Relaxed structures from a DFT study of one Ag atom on free-standing monolayer h-BN with a single N vacancy

They can include metastable forms and reference structures, such as a clean host or a free molecule. Learned potentials proposed many of the starting structures, and made any amorphous part.

A slab (B36N35, net moment 1 μB), relaxed in r2SCAN+rVV10:
71
Lattice="14.9964 0 0 -7.4982 12.9873 0 0 0 14" pbc="T T F"
B 13.841 0.596 6.775
N -1.193 2.074 6.757
N 11.27 2.146 6.827
B 12.537 2.832 6.779
B 10.015 2.878 6.842
N 10.007 4.323 6.808
N 12.515 4.293 6.776
B -1.244 5.034 6.81
B 11.261 5.036 6.784
B 8.756 5.055 6.832
N -1.253 6.483 6.821
N 8.748 6.505 6.809
N 11.245 6.492 6.78
B -2.503 7.213 6.802
B 7.5 7.234 6.843
B 9.992 7.234 6.785
N -2.511 8.661 6.822
N 7.493 8.687 6.83
N 9.975 8.692 6.778
B -3.761 9.393 6.812
B 8.721 9.442 6.781
N -6.298 10.917 6.759
B 7.436 11.688 6.775
N 7.5 0.001 6.947
B 8.758 0.719 6.929
B 11.276 0.708 6.906
N 8.76 2.163 6.895
B 0.009 2.86 6.892
B 7.508 2.888 6.914
N 0.003 4.308 6.864
N 7.506 4.333 6.886
B 1.247 5.038 6.919
B 6.255 5.058 6.914
N 1.245 6.484 6.913
N 3.75 6.495 6.947
N 6.253 6.505 6.897
B -0.005 7.207 6.876
B 2.495 7.209 6.941
B 5.001 7.225 6.93
N -0.009 8.653 6.898
N 5.002 8.673 6.944
B -1.259 9.379 6.877
B 1.242 9.375 6.939
B 6.251 9.41 6.907
N -3.767 10.836 6.866
N -1.26 10.824 6.914
N 6.247 10.864 6.927
B -2.511 11.548 6.921
B -0.008 11.543 6.941
B -5.017 11.565 6.894
N 2.514 12.983 6.943
N 5.034 12.965 6.927
N 4.99 0.004 6.969
B 3.738 0.725 7.025
B 6.247 0.723 6.96
N 3.75 2.165 7.041
N 6.254 2.167 6.961
B 2.497 2.875 7.025
B 5.003 2.889 6.989
N 2.498 4.319 6.968
N 5.004 4.332 6.961
B 3.75 5.049 6.96
N 2.492 8.652 6.955
B 3.742 9.375 6.965
N 1.241 10.82 6.955
N 3.736 10.815 6.978
B 2.492 11.54 6.964
B 4.98 11.533 6.953
N 2.474 0.003 7.068
N 1.24 2.141 7.067
B 1.234 0.713 7.243

A slab (B36N35, net moment 1 μB), relaxed in r2SCAN+rVV10:
71
Lattice="14.9964 0 0 -7.4982 12.9873 0 0 0 14" pbc="T T F"
B 7.496 11.562 6.756
N 6.261 10.843 6.931
N 8.73 10.843 6.933
B -0.003 2.909 7.049
N -0.003 4.344 7.025
B -1.253 5.06 7.04
B 1.247 5.059 7.038
N 1.249 6.503 7.049
N 6.245 6.488 7.036
N 8.745 6.488 7.039
B 4.998 7.216 7.039
B 7.495 7.211 7.009
B 9.993 7.216 7.043
N 5.004 8.665 7.03
N 7.495 8.658 6.957
N 9.987 8.664 7.034
B 6.254 9.388 6.973
B 8.737 9.388 6.976
N -1.216 2.146 7.077
N 1.21 2.146 7.073
B 2.471 2.869 7.093
B 12.519 2.869 7.097
N -2.491 4.32 7.06
N 2.486 4.32 7.056
N 4.988 4.32 7.102
N 7.495 4.321 7.114
N 10.002 4.32 7.106
B 3.739 5.044 7.069
B 6.242 5.042 7.084
B 8.748 5.042 7.086
B 11.252 5.044 7.074
N -1.254 6.503 7.052
N 3.746 6.492 7.053
N 11.245 6.492 7.058
B -2.505 7.223 7.065
B -0.003 7.225 7.067
B 2.5 7.223 7.062
N -2.509 8.667 7.094
N -0.003 8.669 7.111
N 2.503 8.667 7.09
B -3.761 9.388 7.086
B -1.257 9.389 7.132
B 1.251 9.389 7.13
B 3.756 9.388 7.082
N -3.772 10.832 7.141
N 3.767 10.832 7.138
B -5.029 11.55 7.11
B 5.023 11.55 7.108
N 4.955 0.003 7.228
N 7.495 0.003 7.226
N 10.035 0.003 7.227
B 1.09 0.703 7.225
B 3.679 0.714 7.222
B 6.226 0.717 7.22
B 8.764 0.717 7.22
B 11.312 0.715 7.223
B 13.9 0.704 7.227
N 3.719 2.155 7.172
N 6.236 2.159 7.193
N 8.755 2.159 7.194
N 11.272 2.155 7.175
B 4.98 2.875 7.157
B 7.495 2.877 7.169
B 10.011 2.875 7.16
N -1.26 10.832 7.187
N 1.255 10.832 7.186
B -2.52 11.548 7.195
B -0.003 11.548 7.206
B 2.514 11.548 7.194
N -5.108 12.984 7.243
N 5.103 12.984 7.244

A slab (B36N35, net moment 1 μB), relaxed in r2SCAN+rVV10:
71
Lattice="14.9964 0 0 -7.4982 12.9873 0 0 0 14" pbc="T T F"
B 13.759 0.713 6.759
N 12.519 0.004 6.937
N 13.753 2.141 6.938
N 10.004 0.004 7.04
B 8.746 0.724 7.047
B 11.256 0.726 6.983
N 8.74 2.168 7.045
N 11.244 2.166 6.968
B 9.991 2.889 7.019
B 12.497 2.875 6.984
N 9.99 4.333 7.046
N 12.495 4.32 7.042
B 11.244 5.049 7.049
B -3.745 9.376 7.036
N -3.739 10.816 7.019
B -4.983 11.534 7.041
B -2.495 11.54 7.035
N 7.494 0.001 7.058
B 3.718 0.709 7.088
B 6.236 0.719 7.07
N 6.234 2.163 7.102
B -0.011 2.86 7.111
B 7.486 2.888 7.087
N -0.005 4.308 7.143
N 7.488 4.334 7.114
B -1.25 5.039 7.09
B 8.739 5.058 7.088
N -1.248 6.484 7.098
N 8.741 6.505 7.104
N 11.243 6.495 7.06
B -2.498 7.209 7.068
B 0.002 7.208 7.134
B 9.992 7.225 7.072
N -5.005 8.673 7.055
N -2.495 8.653 7.051
N 0.006 8.654 7.113
B -1.244 9.375 7.068
B 1.256 9.379 7.133
B 8.742 9.411 7.089
N -1.244 10.82 7.05
N 1.257 10.824 7.095
N 3.764 10.836 7.141
N -6.25 10.864 7.067
B 0.005 11.544 7.065
B 2.508 11.549 7.088
B 5.014 11.565 7.11
N -5.037 12.966 7.067
N -2.516 12.983 7.053
B 1.153 0.596 7.221
N 1.191 2.075 7.241
N 3.724 2.147 7.167
B 2.457 2.832 7.218
B 4.978 2.878 7.154
N 2.478 4.293 7.223
N 4.986 4.324 7.188
B 1.241 5.034 7.194
B 3.733 5.037 7.214
B 6.237 5.056 7.165
N 1.25 6.483 7.187
N 3.749 6.493 7.221
N 6.246 6.505 7.188
B 2.5 7.214 7.203
B 5.001 7.235 7.214
B 7.494 7.235 7.154
N 2.508 8.661 7.186
N 5.018 8.692 7.223
N 7.5 8.687 7.167
B 3.758 9.393 7.193
B 6.273 9.442 7.218
N 6.296 10.917 7.24
B 7.557 11.689 7.221

A slab (B36N35, net moment 1 μB), relaxed in r2SCAN+rVV10:
71
Lattice="14.9964 0 0 -7.4982 12.9873 0 0 0 14" pbc="T T F"
N 4.945 0.001 6.771
N 7.485 0.001 6.772
N 10.025 0.001 6.771
B 1.08 0.702 6.776
B 3.668 0.713 6.777
B 6.216 0.715 6.778
B 8.754 0.715 6.779
B 11.302 0.712 6.778
B 13.89 0.701 6.777
N 3.708 2.153 6.828
N 6.226 2.157 6.806
N 8.744 2.157 6.806
N 11.262 2.153 6.829
B 4.97 2.873 6.842
B 7.485 2.875 6.831
B 10 2.873 6.843
N -1.271 10.83 6.81
N 1.244 10.83 6.81
B -2.53 11.546 6.803
B -0.013 11.546 6.791
B 2.504 11.546 6.803
N -5.119 12.982 6.756
N 5.092 12.982 6.757
N -1.226 2.144 6.93
N 1.2 2.144 6.928
B 2.461 2.867 6.907
B 12.509 2.867 6.909
N 2.475 4.318 6.944
N 4.978 4.318 6.896
N 7.485 4.319 6.887
N 9.992 4.318 6.897
N 12.495 4.318 6.945
B 3.729 5.042 6.929
B 6.232 5.04 6.915
B 8.738 5.04 6.916
B 11.241 5.042 6.931
N 1.238 6.501 6.949
N 3.736 6.491 6.944
N 11.234 6.49 6.945
B -2.516 7.221 6.936
B -0.013 7.223 6.932
B 2.489 7.221 6.936
N -2.519 8.665 6.906
N -0.013 8.667 6.886
N 2.493 8.665 6.905
B -3.772 9.386 6.914
B -1.267 9.387 6.865
B 1.241 9.387 6.865
B 3.745 9.386 6.914
N -3.783 10.83 6.858
N 3.756 10.83 6.859
B -5.039 11.548 6.89
B 5.013 11.548 6.891
B -0.013 2.907 6.955
N -0.013 4.342 6.979
B -1.263 5.058 6.964
B 1.237 5.058 6.963
N -1.265 6.501 6.95
N 6.235 6.486 6.963
N 8.735 6.486 6.963
B 4.987 7.214 6.959
B 7.485 7.209 6.991
B 9.982 7.214 6.96
N 4.993 8.663 6.967
N 7.485 8.656 7.043
N 9.976 8.663 6.967
B 6.244 9.386 7.025
B 8.726 9.386 7.025
N 6.251 10.841 7.068
N 8.719 10.842 7.067
B 7.485 11.56 7.244

A slab (B36N35, net moment 1 μB), relaxed in r2SCAN+rVV10:
71
Lattice="14.9964 0 0 -7.4982 12.9873 0 0 0 14" pbc="T T F"
B 1.222 0.712 6.757
N 2.461 0.002 6.933
N 1.227 2.139 6.934
N 4.977 0.002 7.035
B 3.725 0.724 6.977
B 6.234 0.722 7.044
N 3.737 2.163 6.961
N 6.241 2.166 7.041
B 2.484 2.873 6.978
B 4.99 2.887 7.013
N 2.485 4.318 7.037
N 4.991 4.331 7.041
B 3.737 5.047 7.045
B 3.728 9.374 7.041
N 3.723 10.814 7.027
B 2.479 11.539 7.041
B 4.966 11.532 7.049
N 7.487 -0.001 7.059
B 8.744 0.717 7.073
B 11.262 0.707 7.095
N 8.747 2.161 7.104
B -0.005 2.858 7.11
B 7.494 2.886 7.086
N -0.011 4.306 7.141
N 7.493 4.332 7.114
B 1.234 5.037 7.087
B 6.241 5.056 7.087
N 1.232 6.482 7.096
N 3.737 6.493 7.059
N 6.24 6.504 7.104
B -0.019 7.206 7.133
B 2.482 7.207 7.067
B 4.988 7.224 7.073
N -0.022 8.652 7.113
N 2.479 8.651 7.054
N 4.988 8.671 7.059
B -1.273 9.378 7.133
B 1.228 9.373 7.071
B 6.238 9.409 7.093
N -3.78 10.834 7.139
N -1.274 10.822 7.095
N 1.228 10.818 7.054
N 6.234 10.863 7.072
B -2.525 11.547 7.086
B -0.021 11.542 7.067
B -5.031 11.563 7.109
N 2.5 12.981 7.06
N 5.02 12.964 7.075
B 13.828 0.593 7.227
N 11.257 2.144 7.171
N 13.79 2.072 7.243
B 12.524 2.83 7.221
B 10.002 2.876 7.157
N 9.994 4.322 7.191
N 12.502 4.291 7.225
B -1.257 5.032 7.194
B 11.248 5.035 7.216
B 8.743 5.054 7.166
N -1.266 6.481 7.186
N 8.735 6.503 7.19
N 11.231 6.491 7.222
B -2.516 7.212 7.204
B 7.487 7.233 7.157
B 9.979 7.233 7.216
N -2.524 8.659 7.186
N 7.48 8.686 7.171
N 9.962 8.691 7.225
B -3.774 9.392 7.193
B 8.707 9.44 7.22
N 8.685 10.916 7.242
B 7.423 11.688 7.224

A slab (AgB36N35), relaxed in r2SCAN+rVV10:
72
Lattice="14.9964 0 0 -7.4982 12.9873 0 0 0 14" pbc="T T F"
B 1.148 0.529 5.878
B 3.721 0.691 5.896
B 6.227 0.708 5.907
N 1.159 2.033 5.879
N 3.706 2.129 5.868
N 6.215 2.152 5.904
B 2.428 2.803 5.86
B 4.959 2.866 5.878
B 7.464 2.881 5.937
N -0.024 4.283 5.945
N 2.458 4.27 5.858
N 4.967 4.313 5.87
N 7.467 4.327 5.926
B 1.223 5.012 5.879
B 3.713 5.022 5.857
B 6.217 5.048 5.89
B 8.718 5.053 5.947
N -1.258 6.467 5.922
N 1.239 6.464 5.865
N 3.736 6.481 5.854
N 6.229 6.499 5.88
N 8.724 6.498 5.925
N 11.23 6.484 5.941
B -2.506 7.192 5.924
B -0.006 7.191 5.889
B 2.488 7.201 5.857
B 4.988 7.231 5.864
B 7.478 7.23 5.896
B 9.981 7.211 5.929
N -2.497 8.634 5.91
N 0.001 8.637 5.886
N 2.502 8.651 5.867
N 5.012 8.693 5.868
N 7.49 8.683 5.889
N 9.99 8.654 5.922
B -3.745 9.354 5.914
B -1.248 9.358 5.899
B 1.25 9.367 5.887
B 3.752 9.392 5.884
B 8.743 9.389 5.915
B 6.267 9.452 5.873
N -6.232 10.833 5.923
N -3.73 10.792 5.909
N -1.245 10.803 5.9
N 1.251 10.813 5.915
N 3.759 10.836 5.948
N 6.3 10.937 5.888
B -4.968 11.506 5.908
B -2.492 11.523 5.903
B 0 11.531 5.912
B 7.597 11.698 5.886
N -5.017 12.938 5.912
N -2.516 12.966 5.9
N -0.017 12.976 5.922
B 8.725 0.717 5.968
N 8.715 2.161 5.985
B -0.04 2.831 6.035
B 9.962 2.887 6.04
N 9.966 4.329 5.994
N 12.471 4.318 6.012
B -1.266 5.022 5.965
B 11.222 5.043 5.98
B 2.498 11.542 5.961
B 5.008 11.576 6.04
N 2.479 12.985 6.005
B 11.212 0.725 6.137
N 11.208 2.167 6.144
B 12.459 2.884 6.139
N 12.461 0.007 6.287
N 13.705 2.162 6.285
B 13.604 0.784 6.679
Ag 14.948 0.01 8.146

A slab (AgB36N35), relaxed in r2SCAN+rVV10:
72
Lattice="14.9964 0 0 -7.4982 12.9873 0 0 0 14" pbc="T T F"
Ag 14.949 0.028 5.853
B 13.618 0.795 7.332
N 12.477 0.018 7.728
N 13.721 2.173 7.728
B 11.228 0.736 7.882
N 11.224 2.177 7.881
B 12.475 2.895 7.882
N 9.993 0.009 8.011
B 8.741 0.728 8.046
N 8.732 2.172 8.035
B -0.024 2.842 7.969
B 9.978 2.897 7.986
N 9.983 4.339 8.035
N 12.487 4.328 8.01
B -1.249 5.033 8.048
B 11.238 5.053 8.045
B 2.515 11.552 8.049
B 5.025 11.587 7.969
N 7.497 0 8.082
B 1.165 0.539 8.115
B 3.737 0.701 8.092
B 6.243 0.718 8.091
N 1.176 2.043 8.117
N 3.722 2.14 8.123
N 6.231 2.163 8.098
B 2.445 2.814 8.134
B 4.975 2.877 8.12
B 7.48 2.892 8.077
N -0.007 4.294 8.06
N 2.475 4.28 8.139
N 4.984 4.323 8.132
N 7.483 4.338 8.092
B 1.24 5.023 8.121
B 3.729 5.032 8.142
B 6.234 5.059 8.121
B 8.734 5.063 8.077
N -3.75 6.494 8.081
N -1.241 6.478 8.089
N 1.256 6.475 8.136
N 3.752 6.492 8.147
N 6.246 6.509 8.132
N 8.741 6.509 8.097
B -2.49 7.202 8.089
B 0.01 7.201 8.116
B 2.505 7.212 8.144
B 5.004 7.241 8.142
B 7.494 7.24 8.119
B 9.998 7.221 8.09
N -2.481 8.644 8.095
N 0.017 8.648 8.117
N -4.99 8.664 8.088
N 2.518 8.662 8.136
N 5.028 8.703 8.138
N 7.506 8.693 8.122
B -3.728 9.364 8.088
B -1.231 9.369 8.102
B 1.267 9.378 8.116
B 3.768 9.402 8.121
B 8.759 9.4 8.091
B 6.284 9.463 8.134
N -6.216 10.843 8.075
N -3.714 10.802 8.083
N -1.229 10.814 8.096
N 1.267 10.823 8.09
N 3.776 10.846 8.06
N 6.316 10.947 8.117
B -4.951 11.517 8.082
B -2.476 11.534 8.088
B 0.016 11.542 8.09
B 7.613 11.708 8.115
N -5.001 12.949 8.075
N -2.5 12.976 8.089

A slab (AgB36N35), relaxed in r2SCAN+rVV10:
72
Lattice="14.9964 0 0 -7.4982 12.9873 0 0 0 14" pbc="T T F"
N 12.461 4.364 5.649
N -1.269 6.526 5.644
N 9.963 4.343 5.73
B -1.276 5.086 5.671
B 11.213 5.071 5.672
N 11.22 6.513 5.684
B -2.519 7.23 5.678
B -0.01 7.235 5.723
N 8.714 2.177 5.846
N 11.211 2.184 5.782
B 9.961 2.901 5.773
B 12.45 2.929 5.759
N -0.034 4.388 5.779
B 8.714 5.056 5.825
N 1.239 6.52 5.796
B 9.974 7.216 5.818
N -2.51 8.67 5.757
N -0.006 8.68 5.76
B -1.257 9.39 5.799
B 1.245 9.397 5.845
N 7.484 0.011 5.914
N 9.98 0.017 5.892
B 8.729 0.736 5.875
B 11.219 0.747 5.906
N 13.69 2.229 5.918
B 7.462 2.893 5.93
N 7.466 4.334 5.912
B 1.232 5.074 5.866
N 8.722 6.5 5.861
B 2.487 7.233 5.887
N 2.495 8.68 5.901
B -3.752 9.362 5.932
N -1.255 10.832 5.904
N 1.248 10.84 5.875
B -0.003 11.557 5.893
B 2.497 11.562 5.933
B 6.242 0.73 6.04
B -0.025 2.965 6.003
N 2.474 4.347 6.035
B 6.213 5.047 5.987
B 3.717 5.058 6.025
N 3.731 6.506 5.964
N 6.224 6.494 5.99
B 4.978 7.222 6.005
B 7.475 7.213 5.981
N 9.987 8.654 5.952
B 3.743 9.397 6.006
N 3.753 10.846 6.034
N 12.473 0.03 6.081
N 6.215 2.168 6.057
N 4.965 4.323 6.068
N 4.988 8.668 6.057
N 7.486 8.655 6.111
B -2.488 11.537 6.097
B 13.647 0.827 6.173
B 4.953 2.879 6.167
B 8.747 9.35 6.166
B 6.236 9.378 6.172
N -3.732 10.789 6.152
B 4.998 11.565 6.17
N -2.492 12.982 6.2
N 1.16 2.295 6.324
B 2.415 2.901 6.276
N 6.246 10.822 6.332
N 3.707 2.147 6.392
B 3.816 0.722 6.538
N 8.775 10.77 6.479
B -4.932 11.42 6.566
B 7.494 11.471 6.598
Ag 0.506 0.422 6.92
N -4.759 12.809 7.108
B 2.223 0.094 8.356

A slab (AgB36N35), relaxed in r2SCAN+rVV10:
72
Lattice="14.9964 0 0 -7.4982 12.9873 0 0 0 14" pbc="T T F"
Ag 7.497 12.953 5.85
B 7.497 11.402 7.315
N 6.253 10.8 7.708
N 8.741 10.8 7.708
N 7.497 8.634 7.85
B 6.251 9.359 7.855
B 8.744 9.359 7.855
N 6.246 6.478 8.01
N 8.749 6.478 8.009
B 5 7.208 8.021
B 7.497 7.195 7.957
B 9.995 7.208 8.021
N 5.003 8.652 7.985
N 9.991 8.652 7.984
B -3.765 9.391 8.029
B 3.763 9.391 8.03
N -3.784 10.836 8.047
N 3.782 10.836 8.048
B -5.05 11.548 7.958
B 5.048 11.548 7.958
N 4.943 0.005 8.139
N 7.497 0.006 8.15
N 10.051 0.005 8.139
B 1.049 0.741 8.115
B 3.658 0.712 8.134
B 6.222 0.716 8.145
B 8.773 0.716 8.145
B 11.336 0.712 8.134
B 13.945 0.741 8.115
N -1.216 2.184 8.08
N 1.214 2.184 8.08
N 3.714 2.156 8.125
N 6.235 2.157 8.134
N 8.759 2.157 8.133
N 11.281 2.156 8.124
B -0.001 2.943 8.088
B 2.475 2.888 8.094
B 4.978 2.872 8.118
B 7.497 2.871 8.118
B 10.016 2.872 8.118
B 12.519 2.888 8.093
N -2.491 4.336 8.086
N 2.489 4.336 8.087
N 4.988 4.317 8.089
N 7.497 4.314 8.08
N 10.006 4.317 8.089
N -0.001 4.372 8.086
B 3.743 5.05 8.081
B 6.244 5.035 8.062
B 8.751 5.035 8.061
B 11.252 5.05 8.08
B -1.254 5.079 8.085
B 1.252 5.079 8.086
N -3.75 6.495 8.063
N -1.254 6.519 8.086
N 1.252 6.519 8.086
N 3.747 6.495 8.064
B -2.507 7.232 8.074
B -0.001 7.239 8.092
B 2.504 7.232 8.074
N -2.51 8.676 8.073
N -0.001 8.681 8.104
N 2.508 8.676 8.073
B -1.258 9.398 8.104
B 1.256 9.398 8.104
N -1.264 10.84 8.129
N 1.262 10.84 8.129
B -2.53 11.552 8.115
B -0.001 11.553 8.141
B 2.528 11.552 8.115
N -5.142 12.986 8.114
N 5.139 12.986 8.114

A slab (B36N35, net moment 1 μB), relaxed in r2SCAN+rVV10:
71
Lattice="14.9964 0 0 -7.4982 12.9873 0 0 0 14" pbc="T T F"
B 1.155 0.596 6.774
N 1.192 2.074 6.759
N 3.726 2.146 6.826
B 2.458 2.832 6.781
B 4.98 2.878 6.838
N 2.48 4.293 6.78
N 4.988 4.323 6.808
B 1.243 5.034 6.811
B 3.734 5.036 6.787
B 6.239 5.055 6.831
N 1.252 6.482 6.819
N 3.751 6.492 6.783
N 6.247 6.505 6.811
B 2.502 7.213 6.802
B 5.003 7.234 6.788
B 7.496 7.234 6.843
N 2.51 8.66 6.818
N 5.02 8.692 6.78
N 7.502 8.687 6.83
B 3.76 9.393 6.811
B 6.275 9.442 6.783
N 6.297 10.917 6.762
B 7.559 11.689 6.776
N 7.496 0 6.929
B 3.72 0.708 6.9
B 6.238 0.719 6.915
B 8.748 0.723 6.944
N 6.236 2.163 6.885
N 8.742 2.167 6.946
B -0.01 2.86 6.891
B 7.488 2.887 6.902
N -0.003 4.307 6.862
N 7.49 4.333 6.878
N 9.992 4.332 6.949
B -1.248 5.038 6.913
B 11.246 5.049 6.948
B 8.741 5.058 6.906
N -1.246 6.484 6.904
N 8.743 6.505 6.891
N 11.245 6.495 6.935
B -2.496 7.209 6.929
B 0.004 7.207 6.869
B 9.994 7.225 6.922
N -5.003 8.673 6.936
N -2.493 8.652 6.94
N 0.008 8.653 6.886
B -1.243 9.375 6.924
B 1.258 9.379 6.867
B 8.744 9.411 6.904
N -1.242 10.82 6.937
N 1.259 10.824 6.901
N 3.766 10.835 6.862
N -6.248 10.864 6.924
B -4.98 11.533 6.945
B -2.493 11.54 6.949
B 0.007 11.543 6.924
B 2.51 11.548 6.91
B 5.016 11.565 6.892
N -5.034 12.965 6.921
N -2.514 12.983 6.93
N 10.006 0.004 6.956
B 11.257 0.725 7.015
N 11.245 2.165 7.029
B 9.992 2.889 6.975
B 12.498 2.875 7.016
N 12.497 4.319 6.958
B -3.743 9.375 6.952
N -3.737 10.815 6.965
N 12.521 0.003 7.063
N 13.755 2.141 7.063
B 13.76 0.713 7.241
